Relaxed structures: amorphous SiO2/HfO2 with an oxide layer of 50% B and 50% Sn

Each slab has the added oxide between SiO2 below and HfO2 above. Learned potentials melted, quenched and relaxed it. DFT then relaxed only its middle, for up to 12 steps.

A slab (B4Hf24O110Si24Sn4), relaxed in r2SCAN:
166
Lattice="10.5 0 0 0 10.5 0 0 0 29" pbc="T T F"
O 4.412 6.795 5.263
O 7.144 5.593 5.364
O 6.762 8.245 5.403
O 9.366 8.758 5.411
O 7.743 0.365 5.597
O 1.712 7.989 5.593
O 9.973 4.476 5.846
O 1.966 5.513 5.799
Si 6.051 6.814 5.778
Si 2.872 6.86 5.984
Si 7.913 9.271 5.992
O 7.751 3.126 6.142
Si 8.308 4.665 6.168
Si 0.274 8.526 6.231
O 5.55 1.588 6.273
Si 7.18 1.645 6.472
Si 0.908 4.649 6.705
O 0.64 10.018 6.722
O 3.124 0.401 6.824
O 1.903 3.441 7.228
Si 4.538 0.977 7.391
O 5.881 6.712 7.39
O 10.245 7.582 7.431
O 8.402 5.485 7.565
O 3.268 7.054 7.562
O 7.734 9.245 7.641
Si 1.796 0.036 7.694
O 4.245 4.676 7.766
O 7.498 1.3 8.05
O 0.429 5.288 8.138
Si 4.544 6.226 8.148
Si 3.195 3.532 8.24
Si 9.655 6.299 8.216
O 5.365 10.351 8.241
O 4.045 2.17 8.349
O 1.057 1.199 8.588
Si 6.973 10.341 8.599
O 2.264 9.379 8.739
O 4.772 6.379 9.706
O 2.864 3.827 9.811
O 9.208 6.586 9.76
O 7.158 10.204 10.139
Si 0.983 1.192 10.16
Si 2.751 9.556 10.32
O 4.247 9.02 10.504
O 10.411 0.098 10.672
O 2.418 0.591 10.73
O 0.565 2.634 10.754
Si 8.418 6.622 11.185
Si 3.263 4.256 11.325
O 7.229 5.506 11.304
Sn 3.984 7.219 11.275
O 7.884 8.127 11.435
O 2.71 5.754 11.602
O 2.111 8.505 11.571
Si 7.395 9.645 11.61
O 4.869 4.217 11.666
Si 10.059 0.145 12.266
O 8.461 0.21 12.26
Si 0.936 2.782 12.328
Si 5.967 5.25 12.307
O 2.494 3.222 12.368
O 9.385 6.31 12.44
O 5.282 6.691 12.632
O 6.151 9.784 12.594
O 0.45 1.339 12.949
O 0.052 9.297 12.949
Si 1.441 8.522 13.132
O 0.048 3.813 13.166
O 6.452 4.59 13.728
O 0.985 7.072 13.695
Si 9.917 6.678 13.913
O 2.408 9.159 14.225
Hf 6.233 0.193 14.344
O 5.282 1.861 14.35
Si 10.111 3.893 14.716
O 9.04 7.796 14.653
O 8.478 0.017 14.775
B 6.411 4.867 15.05
O 9.825 5.435 14.954
O 8.844 2.959 15.099
O 4.971 9.525 15.115
O 3.618 4.76 15.276
O 2.593 1.737 15.405
O 6.705 6.099 15.538
Sn 4.199 2.89 15.575
B 1.31 2.044 15.701
O 0.865 3.406 15.703
O 0.402 1.063 16.012
O 6.087 3.869 15.975
Hf 3.328 8.948 15.979
Sn 8.278 8.923 16.005
O 3.428 7.006 16.082
B 3.257 5.663 16.247
Hf 8.755 1.434 16.293
O 6.929 0.234 16.461
B 6.349 6.701 16.724
O 6.761 7.987 16.851
O 2.787 5.194 17.472
O 2.02 9.56 17.467
O 9.392 9.808 17.478
O 4.671 2.374 17.616
O 5.636 5.99 17.711
O 7.304 2.302 17.849
O 10.225 5.625 17.826
O 4.563 9.636 17.803
O 9.888 2.312 17.868
O 1.943 2.317 17.972
Hf 0.905 0.565 18.137
Sn 6.163 4.028 18.054
Hf 5.933 0.598 18.192
Hf 0.99 4.153 18.189
O 7.86 7.558 19.073
O 7.773 4.356 19.202
O 2.409 7.455 19.206
O 7.546 0.347 19.39
Hf 3.387 2.366 19.448
Hf 8.71 2.406 19.441
Hf 3.68 6.01 19.363
Hf 9.089 6.038 19.368
Hf 3.379 9.17 19.382
Hf 8.832 9.207 19.451
O 2.361 0.513 19.617
O 4.947 4.056 19.689
O 2.381 4.22 19.688
O 10.143 0.576 19.804
O 4.887 0.864 19.895
O 10.196 3.977 19.865
O 4.811 7.647 19.921
O 10.215 7.718 19.924
O 3.752 2.384 21.526
O 9.006 2.382 21.502
O 3.751 5.883 21.525
O 9.005 5.881 21.502
O 3.751 9.382 21.526
O 9.004 9.382 21.502
O 1.034 2.376 21.712
O 6.279 2.385 21.71
O 1.033 5.878 21.709
O 6.278 5.882 21.711
O 1.034 9.378 21.712
O 6.276 9.383 21.712
Hf 5.164 0.634 22.007
Hf 10.419 0.627 21.99
Hf 5.164 4.133 22.008
Hf 10.419 4.127 21.988
Hf 5.164 7.632 22.008
Hf 10.419 7.628 21.988
Hf 2.499 2.376 23.109
Hf 7.756 2.382 23.09
Hf 2.498 5.877 23.107
Hf 7.756 5.881 23.09
Hf 2.499 9.377 23.109
Hf 7.755 9.381 23.09
O 1.351 0.627 23.53
O 3.794 0.631 23.482
O 6.608 0.635 23.525
O 9.047 0.632 23.458
O 1.351 4.127 23.525
O 3.795 4.131 23.484
O 6.61 4.134 23.526
O 9.05 4.129 23.458
O 1.351 7.626 23.526
O 3.795 7.628 23.483
O 6.609 7.632 23.524
O 9.048 7.632 23.457

A slab (B4Hf24O110Si24Sn4), relaxed in r2SCAN:
166
Lattice="10.5 0 0 0 10.5 0 0 0 29" pbc="T T F"
O 4.008 6.889 5.301
O 0.987 2.714 5.439
O 1.86 5.415 5.428
O 1.375 8.033 5.485
O 0.278 0.039 5.632
O 5.607 4.732 5.672
O 6.736 7.254 5.686
O 9.162 8.438 5.839
Si 2.464 6.873 5.898
O 5.872 1.86 6.022
Si 5.41 6.345 5.995
Si 0.933 4.253 6.061
Si 0.179 8.973 6.138
O 9.908 4.815 6.166
Si 1.073 1.298 6.291
O 6.916 9.828 6.285
O 2.594 0.757 6.512
Si 6.163 3.413 6.489
O 7.766 3.491 6.507
Si 7.649 8.38 6.477
Si 6.219 0.589 7.019
Si 8.824 4.387 7.307
O 2.664 7.051 7.518
O 1.383 4.031 7.59
O 5.21 6.527 7.594
O 4.829 0.07 7.715
O 0.377 8.959 7.737
O 0.527 1.597 7.821
Si 3.307 0.58 7.967
O 5.564 3.476 7.989
O 8.032 5.595 7.987
O 7.292 1.156 8.132
O 7.77 8.082 8.087
Si 3.836 6.4 8.445
O 9.531 3.603 8.547
O 3.392 2.081 8.59
Si 0.557 3.048 8.569
O 3.46 4.846 8.568
Si 4.21 3.451 8.853
O 2.446 10.055 8.929
Si 7.888 6.792 9.035
O 9.373 10.169 9.124
Si 0.774 9.778 9.174
Si 7.998 0.297 9.332
O 4.071 7.009 9.914
O 6.653 6.557 10.001
O 9.178 6.965 9.951
O 1.084 2.908 10.069
O 0.873 8.465 10.142
O 0.687 0.557 10.281
O 4.652 3.467 10.428
O 7.246 0.142 10.713
B 1.357 1.664 10.665
Si 5.366 6.907 10.902
Si 10.326 7.551 10.883
O 0.558 6.263 11.553
O 5.514 8.313 11.633
O 2.266 1.651 11.674
Si 4.799 4.06 11.91
O 5.227 5.629 11.909
O 9.666 8.496 12.101
Sn 6.442 9.883 12.383
O 4.897 0.51 12.508
O 5.903 3.143 12.699
O 3.411 4.037 12.741
Hf 2.986 0.44 13.026
O 1.404 9.71 13.022
O 8.39 5.723 13.076
Sn 10.324 5.565 13.201
Si 0.105 8.9 13.354
O 0.908 4.022 13.646
O 7.146 8.664 13.758
O 7.498 1.059 13.877
Si 2.446 3.622 13.943
Si 6.538 2.488 14.031
O 0.424 7.4 14.058
O 2.609 1.99 14.32
O 7.642 3.51 14.611
O 3.715 9.784 14.597
O 9.798 9.581 14.663
Sn 7.53 5.497 14.861
B 7.501 8.533 15.036
O 5.413 2.272 15.189
O 2.989 4.129 15.386
O 5.689 6.003 15.438
O 9.628 5.413 15.483
O 8.143 7.41 15.507
Sn 8.721 0.522 15.553
Hf 10.341 7.489 16.023
O 7.356 9.591 15.961
Si 3.151 9.629 16.05
Hf 3.645 2.422 16.197
O 1.672 8.862 16.229
B 9.309 4.608 16.583
B 5.041 5.644 16.568
O 2.69 0.596 16.693
O 7.916 4.584 16.89
O 7.702 1.426 17.018
O 10.12 0.685 17.123
O 5.19 4.316 17.122
O 0.967 6.384 17.094
O 4.353 9.145 17.078
O 10.164 4.082 17.442
O 4.25 6.373 17.398
O 5.202 1.38 17.591
Hf 6.595 2.984 17.714
O 9.744 8.464 17.663
Hf 6.315 10.111 17.74
Hf 1.068 9.878 17.995
O 3.135 2.912 18.145
O 6.511 8.224 18.353
Si 1.426 6.583 18.615
O 2.215 8.024 18.749
Hf 4.378 8.02 18.888
Hf 4.094 4.714 19
Hf 9.246 1.308 19.062
O 2.327 5.396 19.142
O 7.782 10.289 19.084
O 2.3 0.175 19.236
Hf 3.846 1.29 19.196
O 7.941 3.017 19.151
Hf 9.241 4.638 19.184
O 8.088 6.256 19.177
Hf 8.45 8.172 19.212
O 5.031 10.006 19.483
O 5.301 3.04 19.558
O 0.094 6.462 19.569
O 10.319 10.082 19.599
O 10.416 2.856 19.676
O 5.111 6.357 19.704
O 9.259 1.209 21.25
O 9.263 4.711 21.247
O 9.259 8.22 21.247
O 4.009 1.206 21.261
O 4.009 4.705 21.261
O 4.005 8.213 21.261
O 1.291 4.708 21.449
O 6.537 4.71 21.447
O 6.535 8.21 21.448
O 1.291 1.21 21.452
O 6.537 1.207 21.455
O 1.288 8.212 21.454
Hf 0.176 2.958 21.732
Hf 5.424 2.958 21.741
Hf 0.178 6.46 21.73
Hf 5.423 6.459 21.742
Hf 0.174 9.962 21.734
Hf 5.42 9.959 21.744
Hf 2.76 1.207 22.847
Hf 8.014 1.208 22.837
Hf 2.76 4.705 22.845
Hf 8.013 4.71 22.831
Hf 2.759 8.209 22.848
Hf 8.012 8.211 22.833
O 4.057 2.955 23.217
O 9.307 2.961 23.203
O 4.058 6.458 23.217
O 9.31 6.463 23.2
O 4.056 9.958 23.222
O 9.308 9.962 23.21
O 1.613 2.959 23.268
O 6.868 2.963 23.262
O 1.615 6.457 23.263
O 6.869 6.461 23.261
O 1.613 9.96 23.268
O 6.867 9.957 23.266

A slab (B4Hf24O110Si24Sn4), relaxed in r2SCAN:
166
Lattice="10.5 0 0 0 10.5 0 0 0 29" pbc="T T F"
O 7.545 0.778 5.187
O 10.329 0.141 5.303
O 1.851 8.677 5.415
O 4.796 1.503 5.531
O 2.401 5.958 5.633
O 2.276 0.732 5.681
O 6.737 3.185 5.699
Si 8.825 0.057 5.915
Si 6.364 1.635 5.944
O 4.416 7.71 5.916
O 8.548 8.969 5.91
Si 1.202 10.078 6.008
O 6.147 5.694 6.111
Si 2.773 7.508 6.068
O 2.776 3.269 6.191
Si 3.366 1.736 6.298
O 0.393 4.509 6.647
Si 2.027 4.667 6.601
Si 6.69 4.343 6.811
O 9.346 6.672 6.852
Si 5.548 6.995 6.872
Si 8.456 7.984 7.176
O 8.913 0.657 7.448
O 8.212 4.478 7.354
O 6.854 7.806 7.384
O 6.475 1.238 7.526
Si 9.656 5.201 7.462
O 0.888 9.844 7.599
O 2.497 7.604 7.668
O 3.584 1.217 7.813
O 5.593 3.934 7.954
O 2.55 5.073 8.089
O 4.798 6.534 8.233
Si 7.773 1.135 8.51
O 9.142 8.653 8.481
Si 3.217 6.475 8.579
Si 0.05 9.358 8.901
O 10.115 5.268 9.01
O 8.286 2.524 9.175
Si 3.99 1.105 9.375
Si 5.385 3.739 9.545
O 5.191 2.134 9.738
O 7.381 0.228 9.796
O 0.906 8.354 9.848
O 4.444 10.101 9.835
O 10.161 0.098 9.886
O 2.859 6.599 10.121
O 4.068 4.34 10.22
O 6.727 4.365 10.227
O 2.768 1.486 10.406
Si 7.944 3.336 10.549
Si 10.468 5.013 10.577
O 1.494 4.495 10.929
Si 2.958 5.224 10.99
O 9.307 3.997 11.107
Si 7.269 0.697 11.364
O 10.355 6.412 11.351
Si 0.603 7.84 11.383
Si 4.695 9.625 11.383
O 4.862 8.032 11.548
Si 10.048 10.415 11.505
O 7.204 2.306 11.56
Si 2.432 1.01 11.917
O 9.998 8.874 11.942
O 5.998 10.411 11.97
O 8.671 0.438 12.125
O 0.855 0.679 12.062
O 3.372 10.166 12.236
O 3.593 5.711 12.383
O 1.851 7.895 12.374
Si 4.651 6.92 12.746
O 6.073 6.181 13.04
O 2.698 2.006 13.159
O 4.171 7.748 14.049
Sn 2.418 8.626 14.141
O 7.711 3.601 14.369
O 0.071 2.795 14.545
Sn 6.26 4.877 14.466
O 1.049 10.076 14.522
Sn 1.579 1.571 14.743
O 4.429 4.297 14.872
O 1.584 7.166 15.2
O 9.88 8.092 15.327
B 0.256 7.049 15.451
Sn 8.957 2.794 15.668
O 3.441 9.935 15.66
O 8.688 0.751 15.897
O 10.27 5.891 16.015
O 6.613 5.829 16.128
O 2.995 2.031 16.175
Hf 10.103 9.806 16.2
O 5.856 10.465 16.176
B 4.62 9.98 16.369
Hf 3.461 3.973 16.5
O 0.804 0.941 16.566
O 7.483 2.629 17.2
O 9.736 3.473 17.413
Hf 7.261 0.6 17.477
O 3.935 5.892 17.468
Hf 2.421 0.378 17.634
O 1.671 4.089 17.641
O 5.029 3.691 17.66
O 1.125 9.224 17.666
O 8.456 9.328 17.663
O 4.314 9.681 17.731
Hf 6.237 5.448 17.939
Hf 10.363 5.377 17.862
O 1.656 6.503 18.17
O 8.243 5.313 18.337
B 3.034 6.42 18.297
O 6.307 7.284 18.805
O 3.195 1.811 18.852
O 8.957 1.215 18.991
O 6.227 1.429 19.028
Hf 8.356 3.265 19.023
O 0.831 1.121 19.125
O 9.981 7.187 19.168
B 10.102 0.547 19.291
Hf 1.326 8.174 19.349
Hf 8.191 8.174 19.255
Hf 4.887 2.758 19.441
Hf 1.565 3.083 19.356
O 3.387 7.185 19.392
Hf 4.824 8.671 19.403
O 6.51 4.148 19.762
O 10.218 4.096 19.78
O 2.945 9.607 19.842
O 10.058 9.738 19.825
O 3.164 4.152 19.935
O 6.656 9.491 19.863
O 1.341 3.069 21.498
O 4.842 3.069 21.496
O 8.344 3.071 21.494
O 1.334 8.32 21.491
O 4.843 8.319 21.491
O 8.353 8.321 21.491
O 1.341 0.348 21.685
O 4.842 0.344 21.687
O 8.344 0.347 21.682
O 1.339 5.595 21.687
O 4.84 5.594 21.688
O 8.341 5.597 21.683
Hf 3.088 4.48 21.981
Hf 6.592 4.481 21.978
Hf 10.089 4.478 21.979
Hf 3.089 9.733 21.974
Hf 6.594 9.732 21.973
Hf 10.092 9.729 21.976
Hf 1.341 1.814 23.081
Hf 4.842 1.816 23.078
Hf 8.344 1.814 23.076
Hf 1.338 7.067 23.075
Hf 4.841 7.066 23.075
Hf 8.343 7.066 23.074
O 6.593 3.108 23.449
O 3.087 8.36 23.442
O 6.594 8.359 23.443
O 3.091 0.668 23.502
O 6.593 0.667 23.501
O 10.091 0.663 23.503
O 3.091 3.109 23.454
O 10.087 3.106 23.452
O 3.09 5.92 23.503
O 6.592 5.919 23.501
O 10.088 5.915 23.503
O 10.092 8.358 23.454

A slab (B4Hf24O110Si24Sn4), relaxed in r2SCAN:
166
Lattice="10.5 0 0 0 10.5 0 0 0 29" pbc="T T F"
O 6.318 6.711 5.245
O 3.939 5.173 5.267
O 8.316 8.392 5.423
O 1.421 1.264 5.498
O 9.181 1.003 5.565
O 1.202 4.577 5.563
O 3.978 0.631 5.699
O 5.67 9.144 5.731
O 0.269 9.429 5.699
O 8.992 4.563 5.761
O 10.44 6.802 5.771
O 6.534 1.057 5.923
Si 5.37 5.598 5.936
Si 6.825 8.054 6.006
Si 0.126 0.5 6.082
O 6.305 4.277 6.093
Si 9.786 8.22 6.129
Si 2.709 4.539 6.155
Si 10.389 5.257 6.244
Si 5.329 0.082 6.374
Si 2.78 1.459 6.367
O 3.137 3.019 6.452
Si 7.97 1.132 6.646
Si 7.769 4.099 6.751
O 8.038 2.604 7.281
O 4.993 6.322 7.337
O 2.613 5.385 7.539
O 7.034 8.044 7.635
O 0.086 0.824 7.694
O 9.595 8.329 7.745
O 8.042 10.459 7.758
O 2.591 0.856 7.869
O 10.423 5.112 7.878
O 5.168 0.045 7.997
O 7.86 4.992 8.101
Si 8.206 8.943 8.323
Si 3.793 6.082 8.38
Si 1.27 0.757 8.795
Si 9.235 4.966 8.97
O 3.299 7.422 9.128
O 4.415 5.066 9.465
Si 5.087 0.287 9.622
O 1.31 9.851 9.58
O 1.063 1.934 9.851
O 9.317 3.624 9.889
O 8.22 8.853 9.902
O 4.263 1.64 10.098
O 9.129 6.17 10.052
O 4.542 9.407 10.28
O 6.519 0.479 10.389
Si 3.739 8.03 10.582
Si 5.104 5.372 10.898
O 6.693 5.601 10.874
Si 1.273 9.47 11.16
Si 8.169 6.001 11.378
O 4.501 6.824 11.371
Si 8.861 8.754 11.377
Si 1.199 1.931 11.469
Si 4.078 2.532 11.493
Si 9.079 3.32 11.477
O 2.485 8.471 11.491
O 10.449 8.619 11.462
O 7.856 2.274 11.649
O 4.807 3.972 11.659
Si 7.326 0.77 11.753
O 2.511 2.794 11.783
O 1.318 0.382 11.97
O 8.522 10.203 12.024
O 10.413 2.655 12.103
O 8.212 7.455 12.103
O 8.749 4.731 12.212
O 4.63 1.608 12.664
O 6.507 0.389 13.171
B 5.06 0.474 13.252
O 4.356 10.009 13.786
O 8.386 1.959 14.486
O 7.574 5.901 14.768
O 4.724 6.275 14.865
Hf 7.72 0.074 15.01
O 9.464 9.647 15.119
O 9.897 6.112 15.298
O 2.442 5.936 15.435
B 3.563 6.702 15.412
B 8.591 6.442 15.485
O 6.27 9.521 15.75
Sn 4.295 9.95 15.834
O 2.34 10.337 15.801
O 4.915 1.394 15.897
O 5.413 3.723 15.947
Hf 6.075 5.53 16.046
Hf 8.964 2.759 16.091
O 3.631 7.912 16.134
Hf 0.538 9.89 16.267
O 0.101 1.461 16.415
O 8.178 7.3 16.535
B 4.893 2.591 16.563
Sn 0.873 6.08 16.621
O 7.902 1.138 16.807
O 0.489 4.034 16.901
O 7.951 4.344 16.917
O 1.19 8.09 17.102
O 4.442 2.73 17.899
O 5.021 6.301 17.852
Sn 0.851 2.408 17.98
O 4.253 9.546 18.044
O 9.809 9.737 18.105
O 9.925 6.236 18.211
Hf 3.276 7.701 18.163
Hf 8.592 7.92 18.331
O 2.084 5.959 18.445
O 9.331 2.606 18.456
Sn 8.331 0.721 18.721
O 1.568 0.809 18.807
Hf 8.536 4.602 18.828
O 7.262 9.355 18.918
O 7.547 6.475 19.254
O 6.572 1.208 19.453
O 6.74 4.109 19.543
Hf 5.182 2.709 19.704
Hf 5.643 5.979 19.747
O 1.901 8.223 19.735
Hf 5.398 9.882 19.653
Hf 0.677 6.405 19.838
Hf 0.593 9.779 19.829
O 4.656 7.869 20.067
O 9.955 4.719 20.247
O 9.825 8.011 20.163
O 9.573 0.633 20.286
O 4.272 0.94 20.301
O 4.329 4.518 20.285
O 0.423 2.719 21.907
O 5.673 2.72 21.909
O 0.424 6.228 21.904
O 5.674 6.225 21.908
O 0.425 9.726 21.905
O 5.674 9.726 21.908
O 3.146 2.729 22.102
O 8.396 2.73 22.102
O 3.146 6.228 22.103
O 8.395 6.229 22.101
O 3.146 9.728 22.101
O 8.398 9.727 22.102
Hf 4.262 0.978 22.391
Hf 9.512 0.979 22.389
Hf 4.261 4.479 22.395
Hf 9.509 4.48 22.391
Hf 4.261 7.98 22.392
Hf 9.512 7.978 22.389
Hf 1.676 2.725 23.491
Hf 6.926 2.726 23.493
Hf 1.675 6.227 23.49
Hf 6.926 6.228 23.493
Hf 1.675 9.727 23.491
Hf 6.928 9.727 23.492
O 0.382 0.978 23.863
O 2.823 0.978 23.915
O 5.633 0.979 23.864
O 8.074 0.977 23.915
O 0.383 4.48 23.86
O 2.823 4.477 23.918
O 5.633 4.477 23.866
O 8.074 4.479 23.918
O 0.382 7.98 23.863
O 2.823 7.977 23.916
O 5.633 7.981 23.864
O 8.075 7.976 23.917

A slab (B4Hf24O110Si24Sn4), relaxed in r2SCAN:
166
Lattice="10.5 0 0 0 10.5 0 0 0 29" pbc="T T F"
O 1.486 5.811 5.164
O 2.027 2.975 5.42
O 1.448 0.438 5.458
O 0.643 8.482 5.521
O 9.312 0.175 5.839
O 3.98 1.221 5.836
O 10.128 4.132 5.917
Si 1.259 4.335 5.878
O 6.756 0.891 6.001
Si 1.515 7.2 6.074
O 5.111 9.277 6.082
Si 0.287 9.986 6.08
Si 2.407 1.551 6.154
O 3.102 7.544 6.287
Si 5.26 0.381 6.406
Si 8.188 0.898 6.813
Si 4.492 8.036 6.965
O 8.543 2.497 7.14
O 7.865 5.227 7.094
Si 9.067 4.085 7.173
O 5.612 6.841 7.161
O 1.867 4.511 7.381
O 0.76 6.857 7.48
O 0.387 9.993 7.703
O 2.063 1.444 7.784
O 5.217 0.581 8.007
Si 6.961 6.324 7.959
O 8.077 10.421 8.158
Si 0.943 5.465 8.301
O 10.018 4.666 8.424
O 7.754 7.709 8.392
O 4.125 8.691 8.422
Si 0.948 0.635 8.705
Si 7.726 9.162 9.116
Si 4.861 9.972 9.115
O 10.453 1.756 9.364
O 6.81 5.462 9.358
O 1.483 5.826 9.718
O 6.249 9.404 9.738
O 8.141 3.081 9.905
O 1.543 10.209 9.9
O 4.079 0.21 10.288
Si 6.957 4.151 10.332
O 8.803 9.181 10.309
O 5.418 3.587 10.353
Si 9.495 2.388 10.565
Si 2.085 6.21 11.141
O 3.437 5.3 11.181
O 2.215 7.86 11.16
Si 1.62 9.368 11.277
O 3.298 2.529 11.381
Si 4.229 3.896 11.44
O 9.104 1.08 11.458
O 10.254 3.46 11.533
Si 3.715 0.978 11.646
Si 9.189 9.971 11.664
O 7.343 4.425 11.88
O 0.194 9.459 12.02
O 1.051 5.691 12.253
O 2.561 10.387 12.258
O 4.946 0.995 12.656
Si 0.389 4.305 12.802
O 4.941 4.142 12.872
O 8.237 9.527 12.858
Si 6.465 4.59 13.24
O 1.605 3.433 13.434
O 6.66 6.138 13.581
B 7.281 9.648 13.804
O 9.908 4.669 14.019
O 2.107 8.14 14.005
O 6.893 0.391 14.235
Si 5.307 0.749 14.22
O 6.629 8.58 14.323
O 2.449 1.511 14.467
O 6.871 3.695 14.523
O 8.908 7.409 14.488
Sn 2.248 10.067 14.495
B 1.879 2.735 14.599
Si 7.32 7.137 14.66
O 4.374 9.991 14.672
B 2.365 7.235 15
O 5.177 2.085 15.094
O 0.298 9.898 15.11
O 3.673 6.945 15.37
B 6.165 2.982 15.465
O 1.333 6.707 15.762
O 9.427 2.613 15.86
O 1.571 3.272 15.873
Sn 10.111 7.962 15.949
Sn 10.251 4.419 15.971
O 6.79 6.683 16.119
Hf 9.821 0.777 16.315
Sn 4.328 8.497 16.356
O 2.644 9.639 16.407
O 8.664 9.604 16.442
O 9.414 6.115 16.712
O 6.415 3.116 16.776
O 5.824 9.072 17.326
O 0.701 0.919 17.746
O 0.468 8.276 17.812
O 0.646 4.523 17.869
Hf 7.557 6.107 17.871
O 8.626 1.094 18.031
O 3.193 4.536 17.993
O 3.212 1.174 18.053
O 3.165 7.923 18.052
Hf 7.458 9.763 18.104
Hf 2.011 2.835 18.158
O 8.442 4.272 18.167
Hf 2.064 6.267 18.327
O 8.227 7.931 18.37
Hf 2.117 9.77 18.405
Hf 7.215 2.619 18.514
O 6.222 0.739 18.812
O 5.885 5.651 18.759
O 0.581 2.731 19.622
Hf 9.861 4.534 19.616
Hf 4.471 4.647 19.628
Hf 9.826 8.003 19.636
Hf 9.967 1.003 19.677
Hf 4.458 1.183 19.651
O 5.69 2.985 19.706
O 0.545 6.337 19.657
O 0.583 9.789 19.824
O 3.195 2.844 20.014
O 3.111 6.093 20.049
O 8.582 6.176 20.029
O 8.512 9.837 19.997
O 3.324 10.005 20.009
O 8.575 2.708 20.122
O 4.44 1.04 21.738
O 9.687 1.05 21.726
O 4.444 4.543 21.736
O 9.689 4.547 21.73
O 4.444 8.035 21.741
O 9.692 8.044 21.731
O 1.913 1.036 21.922
O 7.16 1.05 21.93
O 1.914 4.535 21.924
O 7.162 4.552 21.935
O 1.918 8.034 21.929
O 7.162 8.047 21.933
Hf 3.03 2.787 22.215
Hf 8.275 2.8 22.215
Hf 3.032 6.284 22.219
Hf 8.277 6.299 22.219
Hf 3.03 9.787 22.221
Hf 8.275 9.799 22.213
Hf 0.44 1.038 23.31
Hf 5.692 1.045 23.324
Hf 0.441 4.536 23.314
Hf 5.691 4.545 23.326
Hf 0.442 8.036 23.315
Hf 5.693 8.043 23.328
O 1.589 2.784 23.737
O 4.397 2.795 23.693
O 6.84 2.797 23.746
O 9.648 2.795 23.686
O 1.587 6.283 23.738
O 4.394 6.287 23.701
O 9.646 6.294 23.692
O 1.585 9.786 23.738
O 4.394 9.792 23.699
O 6.837 9.797 23.743
O 9.645 9.799 23.684
O 6.84 6.299 23.752
